Relaxed surfaces of N2GeBe2 (Cmc21)

Miller indices refer to the conventional cell with roughly a = 9.4 Å, b = 4.9 Å, c = 4.6 Å. A slab's termination, or an adsorbate's site, needn't be the most stable one. Unless it was free, the lattice is the bulk crystal's, which may come from another functional.

A (110) slab (12 Be, 6 Ge and 12 N atoms), relaxed in r2SCAN:
30
Lattice="4.6347 0 0 0 5.254 0 0 0 25.7932" pbc="T T F"
N 0.031 0.861 7.196
Ge 3.666 4.645 7.362
Be 1.491 0.949 7.591
Be 3.925 2.025 8.017
N 0.001 3.453 8.472
N 2.359 1.818 8.582
Be 1.583 3.324 8.845
Be 3.928 3.725 9.938
N 2.362 4.258 10.012
Ge 2.293 0.873 10.211
Ge 4.598 1.466 11.33
N 0.056 3.325 11.385
Be 1.622 3.787 11.451
Be 3.947 4.313 12.46
N 0.061 0.501 12.922
N 2.378 4.119 12.871
Be 1.63 0.307 13.333
Be 3.939 0.833 14.342
N 2.374 1.295 14.408
Ge 2.281 3.154 14.464
Ge 4.61 3.747 15.582
N 0.045 0.361 15.781
Be 1.61 0.895 15.855
Be 3.9 1.296 16.948
N 0.042 2.802 17.211
N 2.318 1.166 17.321
Be 1.608 2.595 17.776
Be 3.809 3.671 18.202
Ge 1.349 5.229 18.431
N 2.348 3.759 18.597

A (310) slab (16 Be, 8 Ge and 16 N atoms), relaxed in r2SCAN:
40
Lattice="4.6347 0 0 0 8.7264 0 0 0 23.0566" pbc="T T F"
N 4.504 0.208 7.077
Be 3.635 1.559 7.329
N 0.054 2.81 7.298
Be 0.898 1.346 7.369
Ge 2.221 6.173 7.38
Be 1.539 3.192 7.719
Ge 4.477 7.368 7.827
N 2.258 1.716 8.097
N 2.415 4.537 8.09
Be 3.969 3.874 8.252
Be 1.606 4.796 9.613
N 0.073 4.299 9.749
N 0.084 7.16 9.708
Ge 2.284 1.574 9.92
Be 3.958 5.696 10.117
Be 1.631 7.244 10.283
Ge 4.611 2.62 10.569
N 2.4 5.78 10.614
N 2.412 8.614 10.733
Be 3.98 8.159 10.831
Be 1.662 0.185 12.226
N 0.095 8.456 12.323
N 0.083 2.565 12.443
Ge 2.293 5.725 12.487
Be 3.949 1.1 12.774
Be 1.64 2.649 12.94
Ge 4.602 6.77 13.137
N 2.401 1.185 13.349
N 2.39 4.046 13.308
Be 3.924 3.548 13.444
Be 1.651 4.47 14.804
N 0.097 3.807 14.967
N 4.575 6.628 14.959
Ge 2.16 0.977 15.229
Be 3.856 5.152 15.338
Ge 4.539 2.171 15.677
Be 1.318 6.786 15.727
Be 3.215 6.999 15.688
N 2.371 5.534 15.759
N 2.186 8.136 15.979

A (010) slab (20 Be, 10 Ge and 20 N atoms), relaxed in r2SCAN:
50
Lattice="4.6347 0 0 0 9.2815 0 0 0 27.3648" pbc="T T F"
Ge 3.653 0 7.489
N 0.008 1.455 7.945
N 0.008 7.826 7.945
Be 1.476 1.357 8.352
Be 1.476 7.925 8.352
Be 3.928 2.065 9.237
Be 3.928 7.216 9.237
N 2.369 1.591 9.65
N 2.369 7.69 9.65
Ge 3.786 4.641 9.787
N 0.052 3.107 10.343
N 0.052 6.175 10.343
Be 1.618 2.774 10.607
Be 1.618 6.508 10.607
Ge 2.342 0 10.673
Be 3.965 2.65 11.757
Be 3.965 6.632 11.757
Ge 0.01 0 11.91
N 2.396 3.058 12.049
N 2.396 6.223 12.049
N 0.086 1.609 12.843
N 0.086 7.672 12.843
Ge 2.266 4.641 13.031
Be 1.652 1.983 13.113
Be 1.652 7.298 13.113
Be 3.969 1.983 14.252
Ge 4.583 4.641 14.334
Be 3.969 7.298 14.252
N 2.403 1.609 14.522
N 2.403 7.672 14.522
N 0.078 3.058 15.316
N 0.078 6.223 15.316
Ge 2.327 0 15.455
Be 1.647 2.65 15.608
Be 1.647 6.632 15.608
Ge 0.025 0 16.691
Be 3.935 2.774 16.758
Be 3.935 6.508 16.758
N 2.369 3.107 17.022
N 2.369 6.175 17.022
Ge 1.469 4.641 17.578
N 0.051 1.591 17.715
N 0.051 7.69 17.715
Be 1.611 2.065 18.128
Be 1.611 7.216 18.128
Be 3.793 1.357 19.013
Be 3.793 7.925 19.013
N 2.325 1.455 19.419
N 2.325 7.826 19.419
Ge 1.336 0 19.876

A (111) slab (16 Be, 8 Ge and 16 N atoms), relaxed in r2SCAN with the first 17 atoms held:
40
Lattice="5.254 0 0 2.3099 6.3575 0 0 0 25.7227" pbc="T T F"
Ge 0.847 0.992 10.655
N 4.245 1.027 10.819
Be 5.569 6.103 11.087
Ge 1.463 3.477 11.394
N 3.319 3.643 11.418
N 1.807 0.003 11.908
Be 3.783 2.11 11.954
Be 3.781 4.844 12.428
Be 1.994 0.851 13.295
N 3.447 1.687 13.5
Ge 6.101 4.371 13.827
N 4.245 4.406 13.991
Be 3.26 3.124 14.259
Ge 4.407 0.498 14.566
N 1.009 0.664 14.59
N 1.807 3.382 15.081
Be 3.783 5.489 15.126
N 0.49 1.221 7.083
Be 4.328 0.666 7.179
Be 5.615 2.7 7.775
N 6.636 3.926 7.779
Ge 3.114 4.147 7.782
Ge 1.42 0.173 8.235
N 3.276 0.244 8.232
N 4.163 2.948 8.694
Be 6.047 5.06 8.77
Be 3.768 1.461 9.279
Be 4.34 3.796 10.144
N 5.744 4.669 10.328
Be 1.492 1.856 15.573
Be 2.007 4.265 16.434
N 3.434 5.082 16.681
Ge 3.881 1.508 16.982
N 1.991 1.431 17.162
Be 0.975 0.177 17.439
N 6.226 4.084 17.808
Ge 4.241 3.89 17.918
Be 1.343 2.577 17.968
N 4.83 0.544 18.235
Be 6.662 5.467 18.356

A (100) slab (24 Be, 12 Ge and 24 N atoms), relaxed in r2SCAN:
60
Lattice="4.9267 0 0 0 9.2695 0 0 0 27.8223" pbc="T T F"
Ge 2.262 3.561 6.974
Ge 4.455 1.403 7.12
N 0.992 2.231 8.071
N 3.163 4.508 8.307
N 4.3 0.131 8.518
Be 4.185 5.76 8.826
N 0.675 6.71 8.77
Be 0.858 0.766 8.944
Be 4.406 7.803 8.875
Be 1.801 5.557 9.16
Be 0.2 3.093 9.289
Be 1.824 7.67 9.504
Be 3.23 0.844 9.614
Be 2.667 3.556 9.591
N 3.209 6.801 9.778
N 1.825 0.023 10.007
N 3.707 2.392 10.014
N 1.222 4.193 10.024
Ge 4.203 6.872 11.45
Ge 0.705 0.028 11.565
Ge 0.528 4.538 11.691
Ge 4.313 2.303 11.77
N 3.255 6.796 13.08
N 1.602 4.458 13.208
N 1.577 9.106 13.192
N 3.243 2.127 13.268
Be 2.999 5.225 13.518
Be 1.844 7.522 13.476
Be 2.992 0.56 13.564
Be 1.851 2.899 13.635
Be 4.314 7.533 14.188
Be 0.536 0.591 14.305
Be 4.307 2.887 14.347
Be 0.529 5.195 14.258
N 4.04 4.471 14.63
N 0.78 6.762 14.555
N 4.065 9.093 14.614
N 0.791 2.161 14.742
Ge 1.849 6.938 16.052
Ge 2.991 9.173 16.131
Ge 3.169 4.663 16.257
Ge 1.739 2.237 16.372
N 4.289 4.657 17.816
N 1.244 7.026 17.808
N 3.686 8.828 17.798
N 0.745 2.167 18.045
Be 0.767 5.479 18.208
Be 0.204 8.191 18.231
Be 4.287 3.035 18.319
Be 2.663 7.728 18.533
Be 4.264 0.923 18.662
Be 1.942 3.168 18.947
Be 3.321 5.401 18.878
Be 1.722 1.125 18.996
N 3.138 2.075 19.053
N 1.837 4.766 19.304
N 0.7 9.143 19.515
N 3.456 6.866 19.751
Ge 1.992 6.038 20.702
Ge 4.725 8.196 20.849
